Relaxed structures from a DFT study of Mn at the coincidence interface of Cu(001) with TiN(001)

They can include metastable forms and reference structures, such as a clean host or a free molecule. Learned potentials proposed many of the starting structures, and made any amorphous part.

A periodic cell (Cu107Mn, net moment 4.2 μB), relaxed in r2SCAN:
108
Lattice="10.727 0 0 0 10.727 0 0 0 10.727" pbc="T T T"
Cu 3.578 0 0
Mn 7.151 0 0
Cu 10.724 -0.001 0
Cu 1.787 1.787 0
Cu 5.341 1.81 0.001
Cu 8.96 1.81 0
Cu 0.008 3.585 0
Cu 3.566 3.584 0
Cu 7.151 3.572 0.001
Cu 1.787 5.363 0
Cu 5.364 5.363 0
Cu 8.938 5.364 0
Cu 0.008 7.142 0
Cu 3.566 7.142 0
Cu 7.151 7.154 -0.001
Cu 1.787 8.939 0
Cu 5.341 8.917 0
Cu 8.96 8.917 -0.001
Cu 1.787 0 1.788
Cu 5.342 0 1.81
Cu 8.96 0 1.809
Cu 0.005 1.792 1.792
Cu 3.569 1.792 1.793
Cu 7.151 1.81 1.81
Cu 1.787 3.578 1.79
Cu 5.358 3.581 1.793
Cu 8.943 3.583 1.792
Cu 0.002 5.364 1.79
Cu 3.573 5.364 1.79
Cu 7.15 5.364 1.787
Cu 1.787 7.149 1.79
Cu 5.359 7.145 1.792
Cu 8.942 7.145 1.792
Cu 0.005 8.934 1.792
Cu 3.569 8.934 1.792
Cu 7.151 8.917 1.81
Cu 0.009 0 3.585
Cu 3.566 0 3.585
Cu 7.151 -0.001 3.573
Cu 1.787 1.79 3.578
Cu 5.359 1.792 3.582
Cu 8.943 1.792 3.582
Cu 0.001 3.578 3.578
Cu 3.572 3.578 3.578
Cu 7.151 3.585 3.585
Cu 1.787 5.364 3.577
Cu 5.361 5.363 3.578
Cu 8.941 5.364 3.578
Cu 0.002 7.149 3.578
Cu 3.573 7.149 3.578
Cu 7.151 7.142 3.585
Cu 1.788 8.936 3.578
Cu 5.359 8.934 3.582
Cu 8.942 8.935 3.582
Cu 1.787 0 5.364
Cu 5.363 0 5.364
Cu 8.938 0 5.363
Cu 0.001 1.79 5.363
Cu 3.573 1.79 5.364
Cu 7.151 1.788 5.363
Cu 1.787 3.577 5.363
Cu 5.361 3.578 5.364
Cu 8.941 3.578 5.364
Cu 0.001 5.364 5.364
Cu 3.573 5.363 5.364
Cu 7.151 5.363 5.364
Cu 1.788 7.149 5.364
Cu 5.36 7.149 5.363
Cu 8.941 7.149 5.364
Cu 0.002 8.936 5.363
Cu 3.573 8.937 5.364
Cu 7.151 8.939 5.364
Cu 0.009 0 7.142
Cu 3.566 0 7.142
Cu 1.787 1.79 7.149
Cu 5.359 1.792 7.145
Cu 8.943 1.792 7.145
Cu 0.001 3.578 7.149
Cu 3.573 3.578 7.149
Cu 7.151 3.584 7.142
Cu 1.787 5.363 7.15
Cu 5.361 5.363 7.149
Cu 8.941 5.363 7.149
Cu 0.002 7.149 7.149
Cu 3.573 7.148 7.149
Cu 7.151 7.142 7.143
Cu 1.788 8.937 7.149
Cu 5.359 8.934 7.146
Cu 8.943 8.934 7.145
Cu 7.151 0 7.154
Cu 1.788 0 8.939
Cu 5.341 0 8.918
Cu 8.96 0 8.918
Cu 0.005 1.792 8.935
Cu 3.569 1.792 8.935
Cu 7.151 1.809 8.917
Cu 1.788 3.578 8.937
Cu 5.359 3.582 8.935
Cu 8.943 3.581 8.935
Cu 0.002 5.363 8.937
Cu 3.573 5.363 8.937
Cu 7.151 5.363 8.94
Cu 1.787 7.149 8.937
Cu 5.359 7.144 8.935
Cu 8.943 7.145 8.934
Cu 0.005 8.935 8.934
Cu 3.569 8.934 8.935
Cu 7.15 8.917 8.917

A periodic cell (Cu108Mn, net moment 4.2 μB), relaxed in r2SCAN:
109
Lattice="10.727 0 0 0 10.727 0 0 0 10.727" pbc="T T T"
Cu 3.684 8.943 1.509
Cu 10.553 8.944 1.508
Cu 5.349 0.038 1.736
Cu 8.864 0.051 1.726
Cu 3.533 1.826 1.733
Cu 7.107 1.817 1.741
Cu 10.689 1.824 1.735
Cu 5.322 3.579 1.739
Cu 8.896 3.579 1.746
Cu 3.532 5.332 1.733
Cu 7.106 5.341 1.741
Cu 10.689 5.333 1.734
Cu 5.349 7.119 1.735
Cu 8.864 7.108 1.725
Cu 7.086 8.942 1.744
Cu 1.746 3.579 1.764
Cu 1.754 7.229 1.846
Cu 1.754 10.656 1.848
Cu 7.083 0.032 3.561
Cu 3.688 0.269 3.558
Cu 10.557 0.265 3.563
Cu 1.752 1.824 3.56
Cu 5.387 1.883 3.56
Cu 8.827 1.859 3.561
Cu 3.541 3.579 3.56
Cu 7.116 3.579 3.561
Cu 10.674 3.579 3.56
Cu 1.752 5.334 3.56
Cu 5.387 5.276 3.56
Cu 8.827 5.297 3.56
Cu 3.686 6.891 3.559
Cu 10.556 6.891 3.561
Cu 7.085 7.125 3.56
Cu 0.73 8.94 3.556
Cu 2.83 8.944 3.563
Cu 5.316 8.942 3.559
Mn 8.897 8.943 3.561
Cu 1.757 7.23 5.272
Cu 1.758 10.656 5.274
Cu 5.347 0.039 5.384
Cu 8.863 0.049 5.396
Cu 3.533 1.827 5.387
Cu 7.106 1.816 5.38
Cu 10.688 1.826 5.387
Cu 1.746 3.58 5.357
Cu 5.323 3.579 5.381
Cu 8.896 3.579 5.375
Cu 3.532 5.332 5.386
Cu 7.106 5.342 5.379
Cu 10.688 5.333 5.387
Cu 5.349 7.117 5.383
Cu 8.863 7.109 5.395
Cu 7.082 8.943 5.376
Cu 3.688 8.941 5.614
Cu 10.56 8.943 5.609
Cu 1.747 1.781 7.126
Cu 1.746 5.377 7.125
Cu 3.533 0.042 7.171
Cu 7.105 0.034 7.162
Cu 10.689 0.042 7.169
Cu 5.317 1.812 7.156
Cu 8.901 1.816 7.161
Cu 3.519 3.58 7.154
Cu 7.109 3.579 7.156
Cu 10.7 3.579 7.154
Cu 5.317 5.346 7.157
Cu 8.901 5.343 7.16
Cu 3.533 7.115 7.171
Cu 7.106 7.124 7.161
Cu 10.689 7.117 7.169
Cu 1.754 8.943 7.168
Cu 5.387 8.942 7.229
Cu 8.827 8.943 7.204
Cu 1.746 0.011 8.924
Cu 5.322 0.036 8.925
Cu 8.896 0.031 8.923
Cu 3.519 1.81 8.924
Cu 7.109 1.811 8.924
Cu 10.7 1.809 8.924
Cu 1.746 3.579 8.924
Cu 5.312 3.579 8.924
Cu 8.907 3.579 8.924
Cu 3.52 5.348 8.924
Cu 7.11 5.346 8.923
Cu 10.699 5.35 8.923
Cu 1.745 7.146 8.923
Cu 5.323 7.122 8.924
Cu 8.896 7.128 8.923
Cu 3.542 8.942 8.925
Cu 7.115 8.943 8.924
Cu 10.674 8.943 8.922
Cu 5.387 8.942 10.621
Cu 8.826 8.943 10.641
Cu 3.532 0.042 10.677
Cu 7.107 0.034 10.687
Cu 10.689 0.042 10.677
Cu 1.746 1.781 10.721
Cu 5.317 1.812 10.692
Cu 8.901 1.815 10.687
Cu 3.519 3.579 10.693
Cu 7.11 3.579 10.691
Cu 10.699 3.579 10.694
Cu 5.318 5.346 10.69
Cu 8.901 5.342 10.687
Cu 1.746 5.377 10.721
Cu 3.532 7.116 10.677
Cu 7.107 7.124 10.686
Cu 10.688 7.117 10.677
Cu 1.751 8.942 10.679

A periodic cell (Cu104MnN36Ti36, net moment 3.5 μB), relaxed in r2SCAN with the first 31 atoms held:
177
Lattice="-7.5849 5.0566 0 -5.0566 -7.5849 0 3.7924 -2.5283 23.6599" pbc="T T T"
Ti -2.956 -7.203 19.231
Ti -5.434 -5.484 19.231
N -3.381 -5.057 19.236
Ti -1.305 -4.626 19.229
Ti -8.009 -3.838 19.235
Ti -3.754 -2.96 19.229
N -1.678 -2.529 19.236
Ti 0.374 -2.102 19.231
N 2.525 -1.682 19.234
Ti -2.104 -0.383 19.231
N -0.001 -0.001 19.191
Ti -4.635 1.309 19.235
N -2.529 1.681 19.234
N -0.866 -6.723 19.313
N 0.861 -4.191 19.315
N -5.921 -3.395 19.315
Ti -6.322 -1.265 19.269
N -4.193 -0.863 19.313
Cu -1.182 -6.408 21.412
Cu 1.172 -3.877 21.412
Cu -6.232 -3.709 21.412
Cu -3.877 -1.178 21.412
Cu -6.346 -6.317 21.674
Cu -3.788 -6.297 21.678
Cu -1.272 -1.289 21.678
Cu 1.286 -1.269 21.674
Cu -1.25 -8.886 21.751
Cu -3.756 -3.778 21.751
Cu -1.303 -3.808 21.751
Cu -3.809 1.3 21.751
Cu -6.322 -1.265 21.855
Cu -5.074 -6.323 1.542
Cu -10.124 -3.794 1.533
Cu -7.598 -3.785 1.533
Cu -7.592 -1.273 1.549
Cu -5.065 -1.249 1.549
Cu -5.06 1.263 1.534
Cu -2.534 1.272 1.534
Cu -7.584 3.8 1.542
Cu -5.056 -3.799 1.558
Cu -2.536 -3.789 1.554
Cu -10.109 -1.253 1.559
Cu -2.548 -1.269 1.56
Cu -7.6 1.277 1.559
Cu -6.34 -5.051 3.318
Cu -3.803 -5.057 3.341
Cu -11.382 -2.523 3.327
Cu -8.866 -2.536 3.338
Cu -6.332 -2.525 3.33
Cu -3.806 -2.52 3.345
Cu -1.274 -2.517 3.344
Cu -8.855 0.003 3.347
Cu -6.33 0.008 3.332
Cu -3.797 0.018 3.338
Cu -1.281 0.002 3.329
Cu -6.324 2.534 3.321
Cu -3.805 2.534 3.319
Cu -5.088 -6.311 5.097
Cu -10.123 -3.813 5.129
Cu -7.603 -3.807 5.118
Cu -5.096 -3.796 5.109
Cu -2.544 -3.787 5.114
Cu -10.137 -1.277 5.128
Cu -7.595 -1.271 5.109
Cu 0.008 -1.257 5.104
Cu -5.072 -1.245 5.11
Cu -2.536 -1.237 5.132
Cu -7.573 1.281 5.112
Cu -5.064 1.294 5.12
Cu -2.545 1.302 5.124
Cu -8.85 0.011 6.847
Cu -3.828 -7.635 6.891
Cu -3.885 -5.076 6.878
Cu -8.857 -2.575 6.88
Cu -6.339 -2.54 6.89
Cu -3.831 -2.531 6.855
Cu -1.217 -2.494 6.866
Cu -6.331 0.025 6.892
Cu -3.818 0.069 6.88
Cu -1.257 0.082 6.881
Cu -8.859 -5.049 7.017
Cu -6.378 -5.041 6.989
Cu -6.292 2.533 6.986
Cu -2.561 -6.405 8.483
Cu -2.555 -3.789 8.493
Cu -2.525 -1.147 8.467
Cu -5.077 -1.346 8.618
Cu -7.601 -1.168 8.622
Cu -7.604 -3.68 8.713
Cu 0.011 -1.235 8.715
Cu -5.067 1.188 8.723
Cu -5.125 -6.32 8.753
Cu -5.056 -3.835 8.823
Cu -7.646 1.314 8.771
Cu -10.056 -3.966 9.13
Cu -2.619 1.487 9.195
Cu -1.756 -2.447 10.248
Cu -3.362 -5.119 10.264
Cu -6.372 -2.46 10.432
Cu -8.93 -2.021 10.389
Cu -3.74 -0.525 10.382
Cu -6.307 -0.023 10.412
Cu -3.812 -7.463 10.526
Cu -1.271 -0.103 10.555
Mn 0.617 -2.348 10.942
Cu -5.694 -5.248 10.957
Cu -1.071 -4.651 10.994
Cu -8.018 -4.16 11.049
Cu -4.032 -2.927 10.997
Cu -4.597 1.606 11.074
Ti -1.717 -2.488 12.948
N 0.444 -2.131 12.945
Ti -5.051 -7.57 12.982
N -2.95 -7.163 12.99
N -5.486 -5.476 12.98
Ti -3.355 -5.107 12.954
N -1.254 -4.654 12.987
Ti -10.096 -4.118 13.009
N -8.012 -3.798 13.013
Ti -5.917 -3.348 13.024
N -3.796 -2.948 12.983
Ti -8.381 -1.684 12.987
N -6.317 -1.273 13.022
Ti -4.252 -0.852 12.988
N -2.093 -0.42 12.983
Ti -6.715 0.774 13.034
N -4.612 1.25 13.024
Ti -2.511 1.599 13.006
N -3.368 -5.059 15.018
N -1.683 -2.533 15.016
Ti 0.421 -2.115 15.028
N 0.003 -0.006 15.023
N -2.522 1.679 15.038
N -5.056 3.371 15.039
Ti -2.941 -7.154 15.089
Ti -5.471 -5.477 15.066
Ti -1.269 -4.632 15.066
Ti -8.006 -3.803 15.077
N -5.897 -3.377 15.062
Ti -3.784 -2.959 15.067
N -8.423 -1.687 15.056
Ti -6.318 -1.27 15.123
N -4.213 -0.851 15.054
Ti -2.11 -0.437 15.086
N -6.74 0.839 15.068
Ti -4.631 1.269 15.073
Ti -2.534 -9.264 17.158
N -2.947 -7.166 17.195
Ti -0.836 -6.741 17.191
N -5.473 -5.479 17.185
Ti -3.364 -5.068 17.16
N -1.263 -4.636 17.189
Ti 0.843 -4.22 17.182
N -8.003 -3.794 17.199
Ti -5.898 -3.367 17.184
N -3.792 -2.953 17.189
Ti -1.69 -2.521 17.157
N 0.418 -2.111 17.179
N -6.32 -1.266 17.238
Ti -4.218 -0.848 17.19
N -2.108 -0.424 17.193
Ti 0 -0.005 17.154
N -4.637 1.262 17.198
Ti -2.524 1.673 17.16
Cu -2.516 -7.559 23.392
Cu -0.001 -7.608 23.43
Cu -2.511 -5.084 23.435
Cu -0.03 -5.059 23.429
Cu -7.555 -5.032 23.43
Cu -5.085 -5.04 23.392
Cu 2.489 -2.551 23.43
Cu -5.036 -2.524 23.43
Cu -2.556 -2.497 23.434
Cu 0.019 -2.542 23.393
Cu -5.066 0.026 23.431
Cu -2.549 -0.024 23.393
Cu -0.005 0.001 23.416

A periodic cell (Cu104MnN36Ti36, net moment 3.5 μB), relaxed in r2SCAN with the first 31 atoms held:
177
Lattice="-7.5849 5.0566 0 -5.0566 -7.5849 0 3.7924 -2.5283 23.6599" pbc="T T T"
Ti -2.956 -7.203 19.231
Ti -5.434 -5.484 19.231
N -3.381 -5.057 19.236
Ti -1.305 -4.626 19.229
Ti -8.009 -3.838 19.235
Ti -3.754 -2.96 19.229
N -1.678 -2.529 19.236
Ti 0.374 -2.102 19.231
N 2.525 -1.682 19.234
Ti -2.104 -0.383 19.231
N -0.001 -0.001 19.191
Ti -4.635 1.309 19.235
N -2.529 1.681 19.234
N -0.866 -6.723 19.313
N 0.861 -4.191 19.315
N -5.921 -3.395 19.315
Ti -6.322 -1.265 19.269
N -4.193 -0.863 19.313
Cu -1.182 -6.408 21.412
Cu 1.172 -3.877 21.412
Cu -6.232 -3.709 21.412
Cu -3.877 -1.178 21.412
Cu -6.346 -6.317 21.674
Cu -3.788 -6.297 21.678
Cu -1.272 -1.289 21.678
Cu 1.286 -1.269 21.674
Cu -1.25 -8.886 21.751
Cu -3.756 -3.778 21.751
Cu -1.303 -3.808 21.751
Cu -3.809 1.3 21.751
Cu -6.322 -1.265 21.855
Cu -5.067 -6.333 1.547
Cu -10.115 -3.804 1.538
Cu -7.59 -3.794 1.539
Cu -5.052 1.253 1.538
Cu -2.526 1.262 1.539
Cu -7.576 3.791 1.547
Cu -5.049 -3.808 1.561
Cu -2.528 -3.799 1.555
Cu -10.101 -1.263 1.563
Cu -7.583 -1.283 1.553
Cu -5.058 -1.26 1.552
Cu -2.54 -1.278 1.562
Cu -7.591 1.266 1.562
Cu -6.326 -5.066 3.326
Cu -3.792 -5.071 3.347
Cu -11.372 -2.535 3.336
Cu -8.854 -2.548 3.344
Cu -6.318 -2.54 3.338
Cu -1.265 -2.531 3.346
Cu -8.843 -0.01 3.35
Cu -6.318 -0.008 3.339
Cu -3.786 -0.002 3.343
Cu -1.271 -0.014 3.337
Cu -6.314 2.518 3.325
Cu -3.792 2.518 3.325
Cu -3.794 -2.536 3.351
Cu -5.075 -6.331 5.109
Cu -10.112 -3.833 5.129
Cu -7.587 -3.827 5.119
Cu -5.074 -3.816 5.121
Cu -2.524 -3.802 5.126
Cu -10.119 -1.287 5.137
Cu -7.579 -1.282 5.115
Cu -5.051 -1.268 5.123
Cu -2.519 -1.264 5.148
Cu 0.015 -1.281 5.109
Cu -7.562 1.266 5.119
Cu -5.051 1.271 5.124
Cu -2.533 1.274 5.129
Cu -3.817 -7.663 6.884
Cu -3.85 -5.097 6.892
Cu -8.836 -2.592 6.864
Cu -6.317 -2.557 6.892
Cu -3.8 -2.565 6.883
Cu -1.193 -2.521 6.905
Cu -8.83 0.008 6.874
Cu -6.313 0.005 6.898
Cu -3.797 0.037 6.89
Cu -1.243 0.047 6.904
Cu -6.367 -5.074 6.975
Cu -6.276 2.508 6.993
Cu -3.797 2.514 7.017
Cu -2.538 -6.46 8.471
Cu -2.512 -1.182 8.498
Cu -2.525 -3.813 8.58
Cu -5.051 -1.383 8.649
Cu -7.578 -1.183 8.627
Cu -7.606 -3.69 8.696
Cu -5.045 1.135 8.725
Cu -5.094 -6.357 8.755
Cu -5.061 -3.884 8.776
Cu 0.07 -1.255 8.751
Cu -7.584 1.301 8.819
Cu -2.595 1.488 9.147
Cu -10.021 -4.039 9.19
Cu -3.386 -5.24 10.263
Cu -1.59 -2.396 10.256
Cu -6.366 -2.518 10.416
Cu -8.919 -2.017 10.394
Cu -3.707 -0.454 10.386
Cu -6.296 -0.077 10.453
Cu -1.256 -0.051 10.542
Cu -3.791 -7.562 10.556
Cu -5.71 -5.205 10.948
Mn -3.912 -2.935 10.937
Cu 0.698 -2.387 10.946
Cu -1.109 -4.643 10.979
Cu -8.039 -4.163 11.047
Cu -4.625 1.629 11.066
N -3.804 -2.939 12.932
N -2.963 -7.167 12.975
N -5.493 -5.471 12.979
Ti -3.359 -5.125 12.953
N -1.252 -4.642 12.985
Ti -10.127 -4.135 13.008
N -8.015 -3.79 13.011
Ti -5.945 -3.343 13.021
Ti -1.66 -2.472 12.957
N 0.431 -2.116 12.977
Ti -8.379 -1.672 12.983
N -6.326 -1.255 13.02
Ti -4.273 -0.818 12.99
N -2.089 -0.41 12.984
Ti -0.005 0.004 12.992
Ti -6.739 0.818 13.024
N -4.625 1.265 13.021
Ti -2.509 1.609 13.003
N -5.057 -7.583 15.026
N -3.371 -5.052 15.016
N -10.117 -4.209 15.037
Ti -3.789 -2.95 15.025
N -1.69 -2.527 15.017
N -2.526 1.685 15.037
Ti -2.941 -7.151 15.086
Ti -5.473 -5.467 15.064
Ti -1.278 -4.63 15.067
Ti -8.012 -3.797 15.073
N -5.9 -3.369 15.062
Ti 0.419 -2.108 15.069
N -8.428 -1.681 15.053
Ti -6.322 -1.264 15.119
N -4.218 -0.845 15.053
Ti -2.119 -0.431 15.086
N -6.744 0.846 15.063
Ti -4.632 1.273 15.073
Ti -2.535 -9.262 17.158
N -2.949 -7.162 17.193
Ti -0.837 -6.739 17.189
N -5.476 -5.475 17.184
Ti -3.367 -5.062 17.155
N -1.265 -4.633 17.188
Ti 0.839 -4.221 17.185
N -8.004 -3.791 17.198
Ti -5.9 -3.363 17.181
N -3.795 -2.949 17.183
Ti -1.693 -2.52 17.155
N 0.415 -2.108 17.186
N -6.322 -1.264 17.236
Ti -4.221 -0.847 17.184
N -2.111 -0.42 17.193
Ti -0.002 0.001 17.156
N -4.639 1.264 17.199
Ti -2.523 1.677 17.16
Cu -2.513 -7.564 23.395
Cu 0.003 -7.614 23.433
Cu -2.507 -5.09 23.435
Cu -0.027 -5.064 23.432
Cu -7.552 -5.038 23.433
Cu -5.081 -5.045 23.395
Cu 2.493 -2.555 23.431
Cu -5.033 -2.529 23.431
Cu -2.551 -2.503 23.437
Cu 0.023 -2.547 23.394
Cu -5.06 0.02 23.433
Cu -2.545 -0.028 23.394
Cu -0.001 -0.004 23.419

A periodic cell (Cu104MnN36Ti36, net moment 3.3 μB), relaxed in r2SCAN with the first 31 atoms held:
177
Lattice="-7.5849 5.0566 0 -5.0566 -7.5849 0 3.7924 -2.5283 23.6599" pbc="T T T"
Ti -2.956 -7.203 19.231
Ti -5.434 -5.484 19.231
N -3.381 -5.057 19.236
Ti -1.305 -4.626 19.229
Ti -8.009 -3.838 19.235
Ti -3.754 -2.96 19.229
N -1.678 -2.529 19.236
Ti 0.374 -2.102 19.231
N 2.525 -1.682 19.234
Ti -2.104 -0.383 19.231
N -0.001 -0.001 19.191
Ti -4.635 1.309 19.235
N -2.529 1.681 19.234
N -0.866 -6.723 19.313
N 0.861 -4.191 19.315
N -5.921 -3.395 19.315
Ti -6.322 -1.265 19.269
N -4.193 -0.863 19.313
Cu -1.182 -6.408 21.412
Cu 1.172 -3.877 21.412
Cu -6.232 -3.709 21.412
Cu -3.877 -1.178 21.412
Cu -6.346 -6.317 21.674
Cu -3.788 -6.297 21.678
Cu -1.272 -1.289 21.678
Cu 1.286 -1.269 21.674
Cu -1.25 -8.886 21.751
Cu -3.756 -3.778 21.751
Cu -1.303 -3.808 21.751
Cu -3.809 1.3 21.751
Cu -6.322 -1.265 21.855
Cu -5.065 -6.32 1.543
Cu -10.114 -3.79 1.535
Cu -7.589 -3.781 1.534
Cu -5.057 -1.246 1.55
Cu -5.051 1.266 1.535
Cu -2.524 1.276 1.533
Cu -7.574 3.804 1.542
Cu -5.049 -3.795 1.558
Cu -2.527 -3.787 1.553
Cu -10.099 -1.251 1.558
Cu -7.582 -1.27 1.55
Cu -2.54 -1.265 1.559
Cu -7.59 1.279 1.559
Cu -3.791 -5.054 3.34
Cu -8.845 -5.046 3.321
Cu -6.327 -5.047 3.319
Cu -11.368 -2.517 3.33
Cu -8.852 -2.529 3.341
Cu -6.319 -2.52 3.335
Cu -3.793 -2.516 3.344
Cu -1.262 -2.511 3.339
Cu -8.842 0.007 3.345
Cu -6.316 0.012 3.335
Cu -3.781 0.023 3.336
Cu -1.268 0.007 3.329
Cu -6.311 2.539 3.319
Cu -5.071 -6.309 5.102
Cu -10.112 -3.807 5.127
Cu -7.584 -3.803 5.12
Cu -5.069 -3.796 5.107
Cu -2.523 -3.779 5.112
Cu -10.123 -1.262 5.132
Cu -7.579 -1.254 5.115
Cu 0.019 -1.253 5.102
Cu -5.044 -1.239 5.107
Cu -2.514 -1.236 5.135
Cu -7.56 1.292 5.109
Cu -5.046 1.302 5.115
Cu -2.524 1.301 5.128
Cu -3.819 -7.635 6.89
Cu -3.854 -5.065 6.89
Cu -8.844 -2.559 6.856
Cu -6.298 -2.527 6.863
Cu -3.795 -2.537 6.864
Cu -1.192 -2.488 6.888
Cu -8.835 0.042 6.864
Cu -6.303 0.05 6.882
Cu -3.794 0.069 6.878
Cu -1.234 0.078 6.899
Cu -8.845 -5.044 7.008
Cu -6.347 -5.045 6.981
Cu -6.279 2.542 6.988
Cu -2.541 -6.414 8.47
Cu -2.508 -1.147 8.478
Cu -2.528 -3.776 8.556
Cu -7.572 -3.652 8.65
Cu -5.05 -1.337 8.608
Cu -7.557 -1.158 8.576
Cu -5.039 1.185 8.729
Cu -5.085 -6.325 8.768
Cu -5.038 -3.84 8.821
Cu 0.054 -1.231 8.764
Cu -7.607 1.335 8.806
Cu -10.018 -3.966 9.119
Cu -2.596 1.501 9.149
Cu -3.361 -5.169 10.268
Cu -1.672 -2.38 10.267
Cu -6.31 -2.452 10.425
Cu -8.874 -1.924 10.367
Cu -3.726 -0.506 10.386
Cu -6.326 -0.032 10.412
Cu -1.252 -0.041 10.536
Cu -3.745 -7.52 10.573
Cu 0.66 -2.369 10.939
Cu -5.684 -5.231 10.972
Cu -1.089 -4.589 10.996
Mn -8.048 -4.111 11.038
Cu -3.95 -2.937 10.98
Cu -4.631 1.598 11.088
N -2.976 -7.172 12.982
N -5.483 -5.479 12.987
Ti -3.371 -5.109 12.958
N -1.257 -4.649 12.985
Ti -10.167 -4.141 13.016
N -8.023 -3.814 12.978
Ti -5.894 -3.339 13.019
N -3.806 -2.951 12.982
Ti -1.693 -2.488 12.961
N 0.429 -2.122 12.978
Ti -8.379 -1.667 12.968
N -6.322 -1.266 13.025
Ti -4.272 -0.857 12.986
N -2.096 -0.43 12.976
Ti -0.004 -0.007 12.992
Ti -6.728 0.808 13.025
N -4.636 1.243 13.03
Ti -2.51 1.573 13.006
N -3.373 -5.06 15.019
Ti -8.014 -3.801 15.038
N -1.691 -2.535 15.019
N -8.429 -1.69 15.047
N -0.004 -0.006 15.027
N -2.529 1.679 15.041
N -5.064 3.37 15.042
Ti -2.941 -7.155 15.086
Ti -5.482 -5.475 15.066
Ti -1.275 -4.641 15.066
N -5.904 -3.377 15.061
Ti -3.786 -2.958 15.069
Ti 0.412 -2.117 15.072
Ti -6.328 -1.271 15.122
N -4.219 -0.852 15.054
Ti -2.12 -0.435 15.088
N -6.746 0.839 15.065
Ti -4.631 1.268 15.074
Ti -2.534 -9.264 17.157
N -2.95 -7.166 17.192
Ti -0.839 -6.744 17.189
N -5.476 -5.478 17.185
Ti -3.368 -5.068 17.159
N -1.265 -4.637 17.189
Ti 0.84 -4.223 17.186
N -8.006 -3.794 17.192
Ti -5.903 -3.367 17.183
N -3.797 -2.953 17.189
Ti -1.693 -2.522 17.157
N 0.416 -2.111 17.187
N -6.323 -1.267 17.237
Ti -4.222 -0.848 17.19
N -2.112 -0.423 17.194
Ti -0.003 -0.002 17.157
N -4.641 1.261 17.199
Ti -2.525 1.675 17.157
Cu -5.057 -7.582 23.418
Cu -2.512 -7.557 23.392
Cu 0.002 -7.607 23.43
Cu -2.507 -5.083 23.435
Cu -0.026 -5.057 23.429
Cu -7.55 -5.03 23.429
Cu -5.08 -5.039 23.393
Cu -5.031 -2.522 23.43
Cu -2.551 -2.496 23.434
Cu 0.023 -2.54 23.393
Cu 2.494 -2.549 23.43
Cu -5.061 0.027 23.431
Cu -2.545 -0.022 23.393
